Relaxed structures from a DFT study of MoF6 adsorbed on fluorinated monoclinic HfO2(-111), with 18.3 F per nm²

They can include metastable forms and reference structures, such as a clean host or a free molecule. Learned potentials proposed many of the starting structures, and made any amorphous part.

A slab (F54Hf36MoO48), relaxed in r2SCAN+rVV10 with the first 48 atoms held:
139
Lattice="11.8704 0 0 -4.9449 11.0328 0 0 0 32" pbc="T T F"
F 9.338 1.95 5.002
F 3.736 5.632 5
F -1.868 9.308 5
F 0.893 5.012 5.549
F 6.496 1.331 5.55
F 7.156 8.689 5.55
F 2.478 2.905 5.79
F 8.741 6.584 5.793
F 3.136 10.257 5.793
F -0.059 2.375 5.91
F 6.208 6.051 5.912
F 0.603 9.726 5.913
F 7.902 3.656 6.112
F 2.297 7.333 6.113
F -3.308 11.009 6.113
F 10.588 0.273 6.436
F 4.982 3.952 6.436
F -0.624 7.63 6.437
O 4.238 0.622 6.831
Hf 9.644 2.478 6.787
O -1.368 4.301 6.831
Hf 4.039 6.155 6.787
O 4.898 7.978 6.832
Hf -1.566 9.832 6.787
Hf 6.326 0.195 7.047
Hf 0.721 3.875 7.045
Hf 6.986 7.552 7.046
Hf 3.796 2.488 7.232
Hf -1.809 6.166 7.234
Hf 4.457 9.844 7.234
F 8.348 0.873 7.5
F 2.743 4.551 7.499
F -2.862 8.229 7.502
Hf 0.484 0.349 7.714
Hf 6.749 4.027 7.713
Hf 1.143 7.705 7.713
F 1.806 2.053 7.871
O 5.873 2.157 7.941
F 8.072 5.729 7.873
O 0.267 5.835 7.941
F 2.467 9.407 7.875
O 6.533 9.512 7.942
O -0.677 2.062 8.205
O 5.588 5.74 8.205
O -0.017 9.419 8.206
O 8.494 3.226 8.455
O 2.889 6.904 8.455
O -2.716 10.583 8.455
O 3.812 2.91 9.173
O -1.791 6.596 9.167
O 4.472 10.265 9.183
O 6.611 0.209 9.502
O 0.999 3.88 9.48
O 7.26 7.559 9.482
O 0.209 0.251 9.819
O 6.481 3.924 9.817
O 0.872 7.61 9.817
Hf 5.49 1.982 10.11
Hf -0.097 5.649 10.086
Hf 6.164 9.33 10.106
O -1.4 4.1 10.249
O 4.207 0.421 10.263
Hf -0.289 2.316 10.293
Hf 5.971 5.988 10.29
O 4.874 7.774 10.284
Hf 0.375 9.677 10.307
O 9.628 1.683 10.54
Hf 8.537 3.474 10.497
O 4.022 5.364 10.513
Hf 2.921 7.145 10.51
Hf -2.678 10.824 10.515
O -1.568 9.04 10.55
Hf 8.36 0.112 10.734
Hf 2.756 3.807 10.727
Hf -2.861 7.484 10.71
O 1.765 1.851 10.978
O 8.024 5.528 10.984
O 2.427 9.203 10.998
O 1.633 5.579 11.336
O -3.957 9.257 11.333
O 7.246 1.901 11.366
O -1.18 6.525 11.629
O 4.449 2.881 11.655
O 5.094 10.204 11.678
O -0.252 2.607 12.333
O 5.985 6.18 12.349
O 0.438 9.991 12.356
O 2.628 0.043 12.614
O 8.884 3.713 12.595
O 3.277 7.36 12.589
O -3.237 7.285 12.846
F 0.161 0.08 12.921
O 2.357 3.632 12.86
F 0.793 7.44 12.916
O 3.051 10.955 12.902
Hf 1.481 1.774 13.063
F 6.421 3.695 13.133
Hf 7.74 5.434 13.082
Hf 2.147 9.099 13.094
F -0.118 4.917 13.32
F 6.209 8.536 13.305
F 5.485 1.325 13.428
Hf 7.614 1.911 13.613
Hf -1.182 6.966 13.567
Hf 5.151 10.632 13.641
Hf 4.384 3.313 13.659
Hf 1.91 5.626 13.724
Hf -3.637 9.262 13.738
O 9.664 1.499 13.85
O -1.543 8.854 13.884
Hf -1.402 3.338 14.036
O 3.962 5.212 13.964
Hf 4.857 6.995 14.025
Hf -0.732 10.7 14.061
F 3.969 9.078 14.277
F 3.187 1.803 14.38
F -2.353 5.475 14.369
F 0.325 2.126 14.677
F 6.623 5.88 14.693
F 1.027 9.53 14.703
F 8.339 3.36 14.887
F 2.624 7.151 14.875
F -2.81 10.69 14.943
F 0.128 6.576 15.015
F 6.622 10.141 14.97
F 7.221 0.993 15.221
F 1.733 4.48 15.227
F 8.172 8.077 15.228
F 5.343 3.124 15.307
F 5.113 7.488 15.837
F 4.512 0.137 15.862
F -1.116 3.762 15.855
F 4.465 10.885 15.892
F 11.249 0.997 17.229
F 8.86 1.9 17.396
Mo 9.646 0.298 17.734
F 5.494 9.712 17.969
F 3.072 10.576 18.009
F 9.882 0.719 19.475

A slab (F54Hf36MoO48), relaxed in r2SCAN+rVV10 with the first 48 atoms held:
139
Lattice="11.8704 0 0 -4.9449 11.0328 0 0 0 32" pbc="T T F"
F 9.338 1.95 5.002
F 3.736 5.632 5
F -1.868 9.308 5
F 0.893 5.012 5.549
F 6.496 1.331 5.55
F 7.156 8.689 5.55
F 2.478 2.905 5.79
F 8.741 6.584 5.793
F 3.136 10.257 5.793
F -0.059 2.375 5.91
F 6.208 6.051 5.912
F 0.603 9.726 5.913
F 7.902 3.656 6.112
F 2.297 7.333 6.113
F -3.308 11.009 6.113
F 10.588 0.273 6.436
F 4.982 3.952 6.436
F -0.624 7.63 6.437
O 4.238 0.622 6.831
Hf 9.644 2.478 6.787
O -1.368 4.301 6.831
Hf 4.039 6.155 6.787
O 4.898 7.978 6.832
Hf -1.566 9.832 6.787
Hf 6.326 0.195 7.047
Hf 0.721 3.875 7.045
Hf 6.986 7.552 7.046
Hf 3.796 2.488 7.232
Hf -1.809 6.166 7.234
Hf 4.457 9.844 7.234
F 8.348 0.873 7.5
F 2.743 4.551 7.499
F -2.862 8.229 7.502
Hf 0.484 0.349 7.714
Hf 6.749 4.027 7.713
Hf 1.143 7.705 7.713
F 1.806 2.053 7.871
O 5.873 2.157 7.941
F 8.072 5.729 7.873
O 0.267 5.835 7.941
F 2.467 9.407 7.875
O 6.533 9.512 7.942
O -0.677 2.062 8.205
O 5.588 5.74 8.205
O -0.017 9.419 8.206
O 8.494 3.226 8.455
O 2.889 6.904 8.455
O -2.716 10.583 8.455
O 3.816 2.91 9.174
O -1.792 6.599 9.164
O 4.472 10.268 9.19
O 6.62 0.215 9.516
O 0.999 3.878 9.476
O 7.256 7.564 9.489
O 0.207 0.253 9.821
O 6.482 3.921 9.819
O 0.874 7.612 9.816
Hf 5.489 1.978 10.11
Hf -0.096 5.65 10.082
Hf 6.154 9.338 10.13
O 4.203 0.423 10.246
O -1.401 4.102 10.245
Hf -0.286 2.316 10.292
Hf 5.973 5.991 10.289
O 4.87 7.773 10.285
Hf 0.378 9.682 10.303
O 9.63 1.687 10.541
Hf 8.541 3.481 10.484
O 4.028 5.357 10.517
Hf 2.921 7.139 10.508
Hf -2.68 10.826 10.514
O -1.565 9.044 10.552
Hf 2.757 3.803 10.727
Hf -2.861 7.491 10.706
Hf 8.38 0.105 10.755
O 1.766 1.851 10.976
O 8.029 5.527 10.981
O 2.432 9.2 11.001
O 1.632 5.573 11.323
O -3.955 9.265 11.336
O 7.256 1.905 11.382
O -1.185 6.523 11.62
O 4.452 2.855 11.668
O 5.082 10.2 11.712
O -0.238 2.63 12.328
O 5.992 6.198 12.344
O 0.447 10.03 12.34
O 2.627 0.054 12.614
O 8.863 3.692 12.591
O 3.257 7.327 12.584
O -3.236 7.291 12.836
F 0.157 0.096 12.932
O 2.367 3.636 12.856
F 0.788 7.455 12.886
O 3.037 10.969 12.943
Hf 1.485 1.783 13.06
F 6.414 3.714 13.113
Hf 7.74 5.446 13.078
Hf 2.154 9.097 13.079
F -0.108 4.931 13.298
F 6.232 8.542 13.331
F 5.561 1.337 13.495
Hf 7.656 1.956 13.545
Hf -1.177 6.974 13.555
Hf 4.393 3.319 13.669
Hf 1.918 5.638 13.714
Hf -3.623 9.267 13.745
Hf 5.165 10.648 13.73
O 9.67 1.534 13.8
O -1.529 8.862 13.847
Hf -1.379 3.358 14.033
O 3.972 5.213 13.962
Hf 4.862 6.999 14.023
Hf -0.721 10.704 14.045
F 3.978 9.033 14.214
F -2.348 5.473 14.338
F 3.202 1.8 14.373
F 0.317 2.124 14.676
F 6.629 5.888 14.689
F 0.991 9.493 14.666
F 8.316 3.392 14.865
F 2.624 7.152 14.877
F 0.142 6.585 14.995
F 6.688 10.145 14.99
F -2.75 10.674 14.959
F 1.748 4.481 15.212
F 8.23 8.06 15.221
F 7.34 1.024 15.315
F 5.362 3.141 15.313
F 4.435 10.868 15.726
F 4.603 0.179 15.831
F -1.055 3.863 15.816
F 5.115 7.489 15.832
F 2.423 9.982 16.715
F 9.138 1.98 16.931
Mo 8.183 0.463 17.282
F 6.833 1.639 17.573
F 4.787 10.973 18.083
F 2.676 11.012 18.953

A slab (F54Hf36MoO48), relaxed in r2SCAN+rVV10 with the first 48 atoms held:
139
Lattice="11.8704 0 0 -4.9449 11.0328 0 0 0 32" pbc="T T F"
F 9.338 1.95 5.002
F 3.736 5.632 5
F -1.868 9.308 5
F 0.893 5.012 5.549
F 6.496 1.331 5.55
F 7.156 8.689 5.55
F 2.478 2.905 5.79
F 8.741 6.584 5.793
F 3.136 10.257 5.793
F -0.059 2.375 5.91
F 6.208 6.051 5.912
F 0.603 9.726 5.913
F 7.902 3.656 6.112
F 2.297 7.333 6.113
F -3.308 11.009 6.113
F 10.588 0.273 6.436
F 4.982 3.952 6.436
F -0.624 7.63 6.437
O 4.238 0.622 6.831
Hf 9.644 2.478 6.787
O -1.368 4.301 6.831
Hf 4.039 6.155 6.787
O 4.898 7.978 6.832
Hf -1.566 9.832 6.787
Hf 6.326 0.195 7.047
Hf 0.721 3.875 7.045
Hf 6.986 7.552 7.046
Hf 3.796 2.488 7.232
Hf -1.809 6.166 7.234
Hf 4.457 9.844 7.234
F 8.348 0.873 7.5
F 2.743 4.551 7.499
F -2.862 8.229 7.502
Hf 0.484 0.349 7.714
Hf 6.749 4.027 7.713
Hf 1.143 7.705 7.713
F 1.806 2.053 7.871
O 5.873 2.157 7.941
F 8.072 5.729 7.873
O 0.267 5.835 7.941
F 2.467 9.407 7.875
O 6.533 9.512 7.942
O -0.677 2.062 8.205
O 5.588 5.74 8.205
O -0.017 9.419 8.206
O 8.494 3.226 8.455
O 2.889 6.904 8.455
O -2.716 10.583 8.455
O 3.81 2.909 9.173
O -1.791 6.595 9.167
O 4.472 10.265 9.182
O 6.61 0.209 9.502
O 0.998 3.881 9.483
O 7.259 7.559 9.48
O 0.209 0.251 9.819
O 6.481 3.924 9.817
O 0.871 7.608 9.816
Hf 5.488 1.982 10.11
Hf -0.097 5.649 10.087
Hf 6.164 9.329 10.105
O 4.206 0.421 10.266
Hf -0.289 2.315 10.295
O -1.401 4.099 10.252
Hf 5.969 5.988 10.287
O 4.873 7.774 10.28
Hf 0.375 9.676 10.307
O 9.627 1.683 10.54
Hf 8.537 3.474 10.497
O 4.02 5.364 10.511
Hf 2.921 7.146 10.509
O -1.568 9.04 10.549
Hf -2.679 10.825 10.516
Hf 8.359 0.11 10.732
Hf 2.755 3.806 10.729
Hf -2.861 7.484 10.707
O 1.765 1.849 10.98
O 8.022 5.529 10.981
O 2.424 9.202 10.996
O 1.634 5.58 11.339
O -3.958 9.256 11.331
O 7.245 1.901 11.366
O -1.182 6.525 11.629
O 4.452 2.885 11.656
O 5.094 10.201 11.678
O -0.252 2.606 12.334
O 5.978 6.175 12.345
O 0.435 9.987 12.358
O 2.628 0.042 12.616
O 8.876 3.715 12.6
O 3.284 7.371 12.588
O -3.239 7.286 12.842
F 0.161 0.074 12.917
O 2.354 3.628 12.861
F 0.793 7.436 12.915
O 3.049 10.949 12.895
Hf 1.477 1.77 13.066
F 6.422 3.693 13.149
Hf 7.736 5.438 13.076
Hf 2.146 9.098 13.096
F -0.125 4.913 13.318
F 6.203 8.531 13.304
F 5.478 1.324 13.424
Hf 7.616 1.906 13.605
Hf -1.185 6.962 13.567
Hf 5.149 10.63 13.639
Hf 4.381 3.31 13.662
Hf 1.902 5.619 13.728
Hf -3.639 9.259 13.738
O 9.663 1.494 13.822
O -1.546 8.85 13.886
Hf -1.405 3.331 14.044
O 3.956 5.21 13.959
Hf 4.851 6.991 14.02
Hf -0.733 10.696 14.061
F 3.964 9.089 14.301
F 3.182 1.801 14.383
F -2.365 5.476 14.369
F 0.313 2.108 14.68
F 6.621 5.882 14.689
F 1.022 9.521 14.705
F 8.362 3.325 14.905
F 2.618 7.149 14.87
F -2.812 10.686 14.944
F 0.128 6.57 15.014
F 6.617 10.136 14.967
F 7.214 0.966 15.199
F 1.73 4.47 15.228
F 8.165 8.073 15.227
F 5.333 3.119 15.313
F -1.092 3.794 15.846
F 5.095 7.463 15.841
F 4.512 0.133 15.863
F 4.5 10.958 15.917
F 3.126 9.246 17.141
F 5.676 9.449 17.697
Mo 4.231 10.548 17.764
F 7.784 0.675 17.861
F 10.293 0.915 18.093
F 3.993 10.097 19.499

A slab (F54Hf36MoO48), relaxed in r2SCAN+rVV10 with the first 48 atoms held:
139
Lattice="11.8704 0 0 -4.9449 11.0328 0 0 0 32" pbc="T T F"
F 9.338 1.95 5.002
F 3.736 5.632 5
F -1.868 9.308 5
F 0.893 5.012 5.549
F 6.496 1.331 5.55
F 7.156 8.689 5.55
F 2.478 2.905 5.79
F 8.741 6.584 5.793
F 3.136 10.257 5.793
F -0.059 2.375 5.91
F 6.208 6.051 5.912
F 0.603 9.726 5.913
F 7.902 3.656 6.112
F 2.297 7.333 6.113
F -3.308 11.009 6.113
F 10.588 0.273 6.436
F 4.982 3.952 6.436
F -0.624 7.63 6.437
O 4.238 0.622 6.831
Hf 9.644 2.478 6.787
O -1.368 4.301 6.831
Hf 4.039 6.155 6.787
O 4.898 7.978 6.832
Hf -1.566 9.832 6.787
Hf 6.326 0.195 7.047
Hf 0.721 3.875 7.045
Hf 6.986 7.552 7.046
Hf 3.796 2.488 7.232
Hf -1.809 6.166 7.234
Hf 4.457 9.844 7.234
F 8.348 0.873 7.5
F 2.743 4.551 7.499
F -2.862 8.229 7.502
Hf 0.484 0.349 7.714
Hf 6.749 4.027 7.713
Hf 1.143 7.705 7.713
F 1.806 2.053 7.871
O 5.873 2.157 7.941
F 8.072 5.729 7.873
O 0.267 5.835 7.941
F 2.467 9.407 7.875
O 6.533 9.512 7.942
O -0.677 2.062 8.205
O 5.588 5.74 8.205
O -0.017 9.419 8.206
O 8.494 3.226 8.455
O 2.889 6.904 8.455
O -2.716 10.583 8.455
O 3.811 2.919 9.166
O -1.794 6.59 9.184
O 4.474 10.266 9.169
O 6.6 0.2 9.47
O 0.991 3.888 9.483
O 7.271 7.559 9.498
O 0.213 0.246 9.817
O 6.478 3.933 9.815
O 0.87 7.606 9.818
Hf 5.503 1.971 10.083
Hf -0.108 5.656 10.109
Hf 6.164 9.327 10.094
O 4.207 0.42 10.249
Hf -0.292 2.313 10.294
O -1.395 4.098 10.285
Hf 5.978 5.992 10.3
O 4.87 7.776 10.265
Hf 0.368 9.668 10.292
O 9.631 1.682 10.524
Hf 8.526 3.464 10.51
O 4.031 5.364 10.541
Hf 2.927 7.148 10.513
O -1.578 9.04 10.54
Hf -2.678 10.829 10.506
Hf 8.345 0.131 10.708
Hf 2.741 3.808 10.711
Hf -2.853 7.478 10.745
O 1.755 1.855 10.979
O 8.037 5.521 10.996
O 2.423 9.208 10.981
O 7.236 1.898 11.32
O 1.646 5.584 11.338
O -3.959 9.254 11.356
O 4.43 2.853 11.629
O 5.092 10.224 11.632
O -1.176 6.537 11.687
O 6.021 6.259 12.349
O 0.41 9.949 12.339
O -0.27 2.54 12.351
O 2.656 0.069 12.587
O 8.879 3.664 12.604
O 3.299 7.406 12.614
O 2.373 3.612 12.846
O 3.029 10.992 12.848
F 0.168 0.049 12.945
F 6.419 3.737 12.928
O -3.235 7.285 12.9
F 0.82 7.442 12.921
Hf 1.488 1.761 13.084
Hf 7.755 5.422 13.08
Hf 2.152 9.13 13.072
F 5.502 1.234 13.322
F -0.069 4.872 13.313
F 6.139 8.607 13.322
Hf 4.438 3.282 13.568
Hf -1.132 6.969 13.648
Hf 5.09 10.654 13.58
Hf 7.533 1.927 13.738
Hf 1.953 5.583 13.743
Hf -3.683 9.269 13.701
O 4.046 5.161 13.913
O -1.598 8.862 13.887
O 9.606 1.49 13.984
Hf -1.403 3.307 14.029
Hf 4.87 6.996 14.047
Hf -0.749 10.681 14.012
F -2.309 5.406 14.281
F 3.258 1.812 14.381
F 3.892 9.192 14.378
F 0.346 2.148 14.693
F 6.623 5.816 14.694
F 0.989 9.472 14.677
F 8.295 3.407 14.915
F 2.795 7.03 14.932
F -2.921 10.755 14.871
F 5.755 2.889 15.019
F 0.354 6.486 14.968
F 6.357 10.3 15.049
F 7.345 0.777 15.235
F 1.865 4.399 15.23
F 7.906 8.21 15.238
F 4.459 0.067 15.839
F -1.09 3.843 15.82
F 5.199 7.519 15.831
F -1.77 7.18 15.941
F 0.069 8.37 17.25
F -2.332 9.267 17.367
Mo -1.536 7.68 17.76
F -0.743 6.07 18.049
F 8.708 6.934 18.079
F -1.302 8.165 19.486
